Relaxed surfaces of NiMgTi3SnO10 (P2/m)

Miller indices refer to the conventional cell with roughly a = 10.1 Å, b = 3.8 Å, c = 9.8 Å, beta = 89.3°. A slab's termination, or an adsorbate's site, needn't be the most stable one. Unless it was free, the lattice is the bulk crystal's, which may come from another functional.

A (011) slab with O added as an adsorbate (Mg6Ni6O61Sn6Ti18), relaxed in r2SCAN with the first 48 atoms held:
97
Lattice="10.0222 0 0 -0.0954 10.5261 0 0 0 24.0694" pbc="T T F"
O 5.616 3.925 6.134
O 2.298 8.317 6.134
O 5.381 9.501 6.119
O 9.624 4.119 6.219
O 9.4 9.358 6.326
O 2.493 3.218 6.458
Ni 7.45 3.02 6.61
Mg 7.562 8.426 6.648
O 6.116 7.116 6.712
Sn 4.2 7.939 6.693
O 6.111 1.692 6.925
O 8.907 1.76 6.861
Ti 0.73 2.742 6.94
Ti 4.277 2.691 6.92
O 8.899 6.942 6.886
Ti 0.678 7.964 6.957
O 3.849 6.079 7.314
O 3.86 0.979 7.434
O 1.09 0.96 7.477
Sn 5.734 5.348 7.542
Ti 5.634 0.104 7.583
Ti 9.373 0.175 7.597
Ti 9.441 5.362 7.577
O 1.108 6.228 7.565
O 7.584 4.474 7.945
Mg 2.494 4.885 8.04
O 7.387 9.94 7.984
Ni 2.391 10.307 8.077
O 4.049 9.079 8.335
O 0.753 3.706 8.471
O 4.243 3.664 8.451
O 0.823 8.952 8.469
O 9.444 0.315 9.633
O 5.524 0.401 9.637
O 5.689 5.523 9.576
O 9.409 5.591 9.639
Ni 7.523 4.452 9.986
Mg 7.484 9.791 10.002
O 2.5 4.754 10.123
O 2.37 10.208 10.071
Sn 4.228 9.295 10.347
Ti 0.668 3.999 10.44
Ti 4.303 3.963 10.418
Ti 0.598 9.274 10.434
O 6.141 3.129 10.483
O 8.906 3.131 10.494
O 8.857 8.365 10.459
O 6.116 8.516 10.495
Ti 5.725 1.528 11.148
Ti 9.367 1.488 11.141
O 1.119 2.359 11.067
O 3.884 2.362 11.076
Ti 9.327 6.748 11.132
O 3.806 7.503 11.073
O 1.068 7.646 11.1
Sn 5.694 6.725 11.216
O 7.534 0.743 11.463
O 7.547 5.815 11.5
Ni 2.499 1.041 11.562
Mg 2.434 6.227 11.558
O 4.495 5.092 11.935
O 0.571 5.171 11.946
O 0.511 10.413 11.951
O 4.263 10.498 11.982
O 5.772 1.842 13.109
O 9.306 1.802 13.133
O 9.081 7.107 13.077
O 5.849 6.963 13.226
Mg 7.556 0.596 13.541
O 2.452 1.045 13.55
Ni 7.506 5.778 13.499
O 2.512 6.046 13.576
Sn 4.296 0.164 14.006
O 8.9 4.583 14.048
Ti 0.683 5.295 13.982
Ti 4.386 5.381 13.974
Ti 0.675 0.134 14.099
O 8.849 9.809 14.076
O 6.147 4.549 14.155
O 6.083 9.947 14.245
Ti 5.711 2.815 14.635
Ti 9.197 2.858 14.594
O 3.883 3.804 14.626
Ti 9.235 8.064 14.593
O 1.055 9.019 14.612
O 1.032 3.654 14.743
O 3.802 8.934 14.848
Mg 2.406 7.558 14.931
Sn 5.703 8.094 14.873
Ni 2.581 2.439 15.026
O 7.485 2.313 15.108
O 0.522 6.628 15.23
O 4.43 1.569 15.431
O 4.471 6.55 15.428
O 7.603 7.662 15.401
O 10.006 1.285 15.617
O 1.392 1.047 15.785

A (011) slab with O added as an adsorbate (Mg6Ni6O61Sn6Ti18), relaxed in r2SCAN with the first 48 atoms held:
97
Lattice="10.0222 0 0 -0.0954 10.5261 0 0 0 24.0694" pbc="T T F"
O 5.616 3.925 6.134
O 2.298 8.317 6.134
O 5.381 9.501 6.119
O 9.624 4.119 6.219
O 9.4 9.358 6.326
O 2.493 3.218 6.458
Ni 7.45 3.02 6.61
Mg 7.562 8.426 6.648
O 6.116 7.116 6.712
Sn 4.2 7.939 6.693
O 6.111 1.692 6.925
O 8.907 1.76 6.861
Ti 0.73 2.742 6.94
Ti 4.277 2.691 6.92
O 8.899 6.942 6.886
Ti 0.678 7.964 6.957
O 3.849 6.079 7.314
O 3.86 0.979 7.434
O 1.09 0.96 7.477
Sn 5.734 5.348 7.542
Ti 5.634 0.104 7.583
Ti 9.373 0.175 7.597
Ti 9.441 5.362 7.577
O 1.108 6.228 7.565
O 7.584 4.474 7.945
Mg 2.494 4.885 8.04
O 7.387 9.94 7.984
Ni 2.391 10.307 8.077
O 4.049 9.079 8.335
O 0.753 3.706 8.471
O 4.243 3.664 8.451
O 0.823 8.952 8.469
O 9.444 0.315 9.633
O 5.524 0.401 9.637
O 5.689 5.523 9.576
O 9.409 5.591 9.639
Ni 7.523 4.452 9.986
Mg 7.484 9.791 10.002
O 2.5 4.754 10.123
O 2.37 10.208 10.071
Sn 4.228 9.295 10.347
Ti 0.668 3.999 10.44
Ti 4.303 3.963 10.418
Ti 0.598 9.274 10.434
O 6.141 3.129 10.483
O 8.906 3.131 10.494
O 8.857 8.365 10.459
O 6.116 8.516 10.495
Ti 9.354 1.494 11.131
O 1.113 2.355 11.078
O 3.88 2.373 11.089
Ti 9.327 6.738 11.131
O 3.826 7.513 11.113
O 1.074 7.648 11.08
Ti 5.728 1.528 11.154
Sn 5.717 6.732 11.261
O 7.521 0.734 11.456
O 7.558 5.823 11.543
Mg 2.431 6.24 11.522
Ni 2.504 1.048 11.577
O 4.542 5.095 11.933
O 0.56 5.164 11.909
O 0.5 10.419 11.934
O 4.23 10.517 11.977
O 5.782 1.84 13.122
O 9.278 1.753 13.111
O 9.208 7.039 13.103
O 5.888 6.971 13.318
O 2.503 6.036 13.495
Mg 7.527 0.569 13.556
O 2.44 1.034 13.612
Ni 7.539 5.758 13.58
Ti 0.674 5.312 13.946
Ti 4.352 5.354 13.949
Ti 0.572 0.15 13.979
Sn 4.292 0.196 14.009
O 8.933 4.522 14.078
O 8.828 9.78 14.119
O 6.039 9.884 14.173
O 6.142 4.563 14.255
O 3.876 3.748 14.521
Ti 9.289 2.759 14.627
Ti 9.443 8.039 14.59
O 1.091 9.051 14.572
Ti 5.746 2.808 14.662
O 1.108 3.727 14.696
Mg 2.431 7.528 14.922
Sn 5.514 8.108 14.947
O 3.711 9.018 14.924
Ni 2.539 2.462 14.969
O 7.535 2.266 15.105
O 0.433 1.381 15.344
O 0.635 6.627 15.252
O 4.26 6.537 15.383
O 4.432 1.589 15.453
O 7.925 7.384 15.473
O 6.92 7.909 16.363

A (011) slab with O added as an adsorbate (Mg6Ni6O61Sn6Ti18), relaxed in r2SCAN with the first 48 atoms held:
97
Lattice="10.0222 0 0 -0.0954 10.5261 0 0 0 24.0694" pbc="T T F"
O 5.616 3.925 6.134
O 2.298 8.317 6.134
O 5.381 9.501 6.119
O 9.624 4.119 6.219
O 9.4 9.358 6.326
O 2.493 3.218 6.458
Ni 7.45 3.02 6.61
Mg 7.562 8.426 6.648
O 6.116 7.116 6.712
Sn 4.2 7.939 6.693
O 6.111 1.692 6.925
O 8.907 1.76 6.861
Ti 0.73 2.742 6.94
Ti 4.277 2.691 6.92
O 8.899 6.942 6.886
Ti 0.678 7.964 6.957
O 3.849 6.079 7.314
O 3.86 0.979 7.434
O 1.09 0.96 7.477
Sn 5.734 5.348 7.542
Ti 5.634 0.104 7.583
Ti 9.373 0.175 7.597
Ti 9.441 5.362 7.577
O 1.108 6.228 7.565
O 7.584 4.474 7.945
Mg 2.494 4.885 8.04
O 7.387 9.94 7.984
Ni 2.391 10.307 8.077
O 4.049 9.079 8.335
O 0.753 3.706 8.471
O 4.243 3.664 8.451
O 0.823 8.952 8.469
O 9.444 0.315 9.633
O 5.524 0.401 9.637
O 5.689 5.523 9.576
O 9.409 5.591 9.639
Ni 7.523 4.452 9.986
Mg 7.484 9.791 10.002
O 2.5 4.754 10.123
O 2.37 10.208 10.071
Sn 4.228 9.295 10.347
Ti 0.668 3.999 10.44
Ti 4.303 3.963 10.418
Ti 0.598 9.274 10.434
O 6.141 3.129 10.483
O 8.906 3.131 10.494
O 8.857 8.365 10.459
O 6.116 8.516 10.495
Ti 9.352 1.49 11.124
O 1.116 2.362 11.077
O 3.884 2.369 11.095
Ti 9.327 6.741 11.13
O 3.812 7.504 11.07
O 1.072 7.656 11.105
Ti 5.72 1.534 11.192
Sn 5.699 6.725 11.224
O 7.536 0.741 11.457
O 7.562 5.818 11.511
Ni 2.507 1.046 11.561
Mg 2.447 6.23 11.56
O 4.481 5.102 11.931
O 0.568 5.19 11.924
O 0.495 10.424 11.929
O 4.261 10.493 11.978
O 9.28 1.813 13.112
O 9.16 7.048 13.125
O 5.765 1.782 13.177
O 5.878 6.944 13.236
Mg 7.521 0.596 13.532
Ni 7.519 5.707 13.51
O 2.437 1.006 13.556
O 2.515 6.097 13.578
Ti 0.627 5.416 13.945
Ti 0.628 0.12 13.977
Sn 4.311 0.164 14.004
Ti 4.389 5.387 13.982
O 8.84 9.811 14.027
O 6.118 4.505 14.109
O 8.932 4.558 14.13
O 6.094 9.942 14.301
Ti 9.467 2.807 14.59
O 1.139 3.786 14.63
Ti 9.252 8.071 14.629
O 3.875 3.812 14.685
O 1.054 9.082 14.68
Ti 5.616 2.837 14.766
O 3.816 8.912 14.81
Ni 2.516 2.442 14.939
Mg 2.396 7.595 14.939
Sn 5.718 8.084 14.879
O 7.662 2.175 15.091
O 0.546 1.415 15.33
O 0.533 6.694 15.272
O 4.265 1.543 15.441
O 4.512 6.533 15.439
O 7.63 7.693 15.419
O 6.838 2.622 16.187

A (011) slab with O added as an adsorbate (Mg6Ni6O61Sn6Ti18, net moment 2 μB), relaxed in r2SCAN with the first 48 atoms held:
97
Lattice="10.0222 0 0 -0.0954 10.5261 0 0 0 24.0694" pbc="T T F"
O 5.616 3.925 6.134
O 2.298 8.317 6.134
O 5.381 9.501 6.119
O 9.624 4.119 6.219
O 9.4 9.358 6.326
O 2.493 3.218 6.458
Ni 7.45 3.02 6.61
Mg 7.562 8.426 6.648
O 6.116 7.116 6.712
Sn 4.2 7.939 6.693
O 6.111 1.692 6.925
O 8.907 1.76 6.861
Ti 0.73 2.742 6.94
Ti 4.277 2.691 6.92
O 8.899 6.942 6.886
Ti 0.678 7.964 6.957
O 3.849 6.079 7.314
O 3.86 0.979 7.434
O 1.09 0.96 7.477
Sn 5.734 5.348 7.542
Ti 5.634 0.104 7.583
Ti 9.373 0.175 7.597
Ti 9.441 5.362 7.577
O 1.108 6.228 7.565
O 7.584 4.474 7.945
Mg 2.494 4.885 8.04
O 7.387 9.94 7.984
Ni 2.391 10.307 8.077
O 4.049 9.079 8.335
O 0.753 3.706 8.471
O 4.243 3.664 8.451
O 0.823 8.952 8.469
O 9.444 0.315 9.633
O 5.524 0.401 9.637
O 5.689 5.523 9.576
O 9.409 5.591 9.639
Ni 7.523 4.452 9.986
Mg 7.484 9.791 10.002
O 2.5 4.754 10.123
O 2.37 10.208 10.071
Sn 4.228 9.295 10.347
Ti 0.668 3.999 10.44
Ti 4.303 3.963 10.418
Ti 0.598 9.274 10.434
O 6.141 3.129 10.483
O 8.906 3.131 10.494
O 8.857 8.365 10.459
O 6.116 8.516 10.495
Ti 5.719 1.536 11.15
Ti 9.353 1.495 11.126
O 1.119 2.362 11.076
O 3.878 2.361 11.09
Ti 9.331 6.746 11.137
O 3.812 7.502 11.072
O 1.071 7.653 11.11
Sn 5.7 6.722 11.224
O 7.525 0.731 11.429
O 7.556 5.808 11.496
Ni 2.487 1.044 11.606
Mg 2.447 6.225 11.572
O 4.501 5.088 11.926
O 0.585 5.175 11.936
O 0.562 10.431 11.937
O 4.181 10.494 12.009
O 5.801 1.811 13.09
O 9.26 1.763 13.076
O 9.1 7.047 13.09
O 5.865 6.929 13.238
Mg 7.531 0.57 13.504
Ni 7.548 5.706 13.493
O 2.568 6.058 13.588
O 2.431 1.034 13.775
O 8.81 9.724 13.942
Ti 0.549 0.093 14.011
Sn 4.282 0.112 14.038
Ti 0.656 5.254 13.962
Ti 4.395 5.39 13.989
O 6.169 4.509 14.096
O 8.944 4.529 14.111
O 6.075 9.907 14.219
Ti 9.304 2.707 14.617
Ti 5.796 2.791 14.619
O 1.135 3.622 14.599
Ti 9.256 8.014 14.611
O 3.936 3.782 14.667
O 1.01 9.039 14.707
Mg 2.36 7.564 14.939
Sn 5.737 8.063 14.887
O 3.815 8.877 14.885
O 7.526 2.263 15.092
Ni 2.699 2.473 15.167
O 0.541 6.607 15.225
O 0.194 1.262 15.369
O 4.529 1.533 15.427
O 7.633 7.675 15.441
O 4.562 6.493 15.455
O 2.328 2.445 16.81

A (011) slab with O added as an adsorbate (Mg6Ni6O61Sn6Ti18), relaxed in r2SCAN with the first 48 atoms held:
97
Lattice="10.0222 0 0 -0.0954 10.5261 0 0 0 24.0694" pbc="T T F"
O 5.616 3.925 6.134
O 2.298 8.317 6.134
O 5.381 9.501 6.119
O 9.624 4.119 6.219
O 9.4 9.358 6.326
O 2.493 3.218 6.458
Ni 7.45 3.02 6.61
Mg 7.562 8.426 6.648
O 6.116 7.116 6.712
Sn 4.2 7.939 6.693
O 6.111 1.692 6.925
O 8.907 1.76 6.861
Ti 0.73 2.742 6.94
Ti 4.277 2.691 6.92
O 8.899 6.942 6.886
Ti 0.678 7.964 6.957
O 3.849 6.079 7.314
O 3.86 0.979 7.434
O 1.09 0.96 7.477
Sn 5.734 5.348 7.542
Ti 5.634 0.104 7.583
Ti 9.373 0.175 7.597
Ti 9.441 5.362 7.577
O 1.108 6.228 7.565
O 7.584 4.474 7.945
Mg 2.494 4.885 8.04
O 7.387 9.94 7.984
Ni 2.391 10.307 8.077
O 4.049 9.079 8.335
O 0.753 3.706 8.471
O 4.243 3.664 8.451
O 0.823 8.952 8.469
O 9.444 0.315 9.633
O 5.524 0.401 9.637
O 5.689 5.523 9.576
O 9.409 5.591 9.639
Ni 7.523 4.452 9.986
Mg 7.484 9.791 10.002
O 2.5 4.754 10.123
O 2.37 10.208 10.071
Sn 4.228 9.295 10.347
Ti 0.668 3.999 10.44
Ti 4.303 3.963 10.418
Ti 0.598 9.274 10.434
O 6.141 3.129 10.483
O 8.906 3.131 10.494
O 8.857 8.365 10.459
O 6.116 8.516 10.495
Ti 5.724 1.532 11.148
Ti 9.361 1.495 11.123
O 1.125 2.362 11.07
O 3.888 2.357 11.085
Ti 9.326 6.744 11.136
O 3.807 7.506 11.068
O 1.066 7.652 11.107
Sn 5.684 6.72 11.245
O 7.536 0.742 11.442
O 7.539 5.821 11.512
Mg 2.444 6.225 11.543
Ni 2.507 1.039 11.58
O 4.495 5.09 11.942
O 0.556 5.176 11.923
O 0.529 10.433 11.924
O 4.254 10.484 12.003
O 5.807 1.829 13.1
O 9.301 1.798 13.095
O 9.093 7.071 13.094
O 5.819 6.936 13.297
Mg 7.566 0.644 13.517
Ni 7.532 5.695 13.499
O 2.503 6.078 13.52
O 2.461 0.995 13.618
Sn 4.294 0.114 14.034
Ti 0.594 0.153 13.98
Ti 0.68 5.332 13.955
O 8.844 9.81 13.992
O 8.944 4.534 14.08
Ti 4.37 5.383 14.058
O 6.167 4.5 14.151
O 6.119 10.005 14.278
O 3.911 3.734 14.48
Ti 5.763 2.783 14.627
Ti 9.312 2.772 14.625
Ti 9.306 8.068 14.594
O 1.132 3.751 14.708
O 1.066 9.1 14.667
O 3.902 8.811 14.825
Ni 2.558 2.457 14.945
Mg 2.35 7.605 14.912
Sn 5.866 8.152 14.893
O 7.554 2.268 15.093
O 0.533 6.674 15.226
O 0.445 1.399 15.342
O 4.408 1.556 15.426
O 7.728 7.746 15.477
O 3.717 6.259 15.67
O 5.134 6.423 15.844
